Relaxed surfaces of BaSi2O5 (Pnma)

Miller indices refer to the conventional cell with roughly a = 13.5 Å, b = 7.7 Å, c = 4.6 Å. A slab's termination, or an adsorbate's site, needn't be the most stable one. Unless it was free, the lattice is the bulk crystal's, which may come from another functional.

A (100) slab (4 Ba, 20 O and 8 Si atoms), relaxed in r2SCAN+rVV10:
32
Lattice="4.5867 0 0 0 7.6664 0 0 0 28.1451" pbc="T T F"
Ba 1.332 1.917 8.168
O 3.41 0.405 8.503
O 3.41 3.428 8.503
O 4.405 5.75 9.464
Si 3.948 4.22 9.756
Si 3.948 7.28 9.756
O 0.714 0.406 10.281
O 0.714 3.427 10.281
O 3.009 4.28 11.102
O 3.009 7.219 11.102
Si 1.68 0.358 11.602
Si 1.68 3.475 11.602
O 2.126 1.917 11.87
O 1.107 4.117 12.923
O 1.107 7.382 12.923
Ba 3.598 5.75 13.481
Ba 0.988 1.917 14.664
O 3.479 0.284 15.222
O 3.479 3.549 15.222
O 2.461 5.75 16.276
Si 2.907 4.191 16.543
Si 2.907 7.308 16.543
O 1.577 0.447 17.043
O 1.577 3.386 17.043
O 3.872 4.239 17.864
O 3.872 7.261 17.864
Si 0.638 0.387 18.39
Si 0.638 3.446 18.39
O 0.182 1.917 18.681
O 1.177 4.238 19.643
O 1.177 7.261 19.643
Ba 3.255 5.75 19.977

A (100) slab (8 Ba, 40 O and 16 Si atoms), relaxed in r2SCAN+rVV10 with the first 34 atoms held:
64
Lattice="4.5867 0 0 0 7.6664 0 0 0 41.6522" pbc="T T F"
Ba 3.604 5.75 13.492
Ba 0.983 1.917 14.654
O 3.48 0.283 15.237
O 3.48 3.55 15.237
O 2.423 5.75 16.247
Si 2.89 4.205 16.546
Si 2.89 7.295 16.546
O 1.554 0.442 17.028
O 1.554 3.391 17.028
O 3.848 4.276 17.871
O 3.848 7.224 17.871
Si 0.596 0.372 18.353
Si 0.596 3.462 18.353
O 0.13 1.917 18.652
O 1.187 4.116 19.662
O 1.187 7.383 19.662
Ba 3.276 5.75 20.245
Ba 1.31 1.917 21.407
O 3.4 0.283 21.99
O 3.4 3.55 21.99
O 4.457 5.75 23
Si 3.99 4.205 23.3
Si 3.99 7.295 23.3
O 0.739 0.442 23.781
O 0.739 3.391 23.781
O 3.032 4.276 24.624
O 3.032 7.224 24.624
Si 1.697 0.372 25.106
Si 1.697 3.462 25.106
O 2.164 1.917 25.405
O 1.106 4.116 26.416
O 1.106 7.383 26.416
Ba 3.604 5.75 26.999
Ba 0.983 1.917 28.161
Ba 1.338 1.917 8.173
O 3.417 0.405 8.508
O 3.417 3.428 8.508
O 4.412 5.75 9.47
Si 3.955 4.22 9.761
Si 3.955 7.279 9.761
O 0.721 0.406 10.285
O 0.721 3.427 10.285
O 3.016 4.28 11.107
O 3.016 7.219 11.107
Si 1.686 0.358 11.606
Si 1.686 3.475 11.606
O 2.131 1.917 11.875
O 1.112 4.117 12.927
O 1.112 7.383 12.927
O 3.475 0.284 28.725
O 3.475 3.55 28.725
O 2.455 5.75 29.777
Si 2.9 4.191 30.046
Si 2.9 7.309 30.046
O 1.571 0.447 30.545
O 1.571 3.386 30.545
O 3.866 4.239 31.367
O 3.866 7.261 31.367
Si 0.632 0.387 31.891
Si 0.632 3.446 31.891
O 0.175 1.917 32.182
O 1.17 4.238 33.144
O 1.17 7.261 33.144
Ba 3.249 5.75 33.48
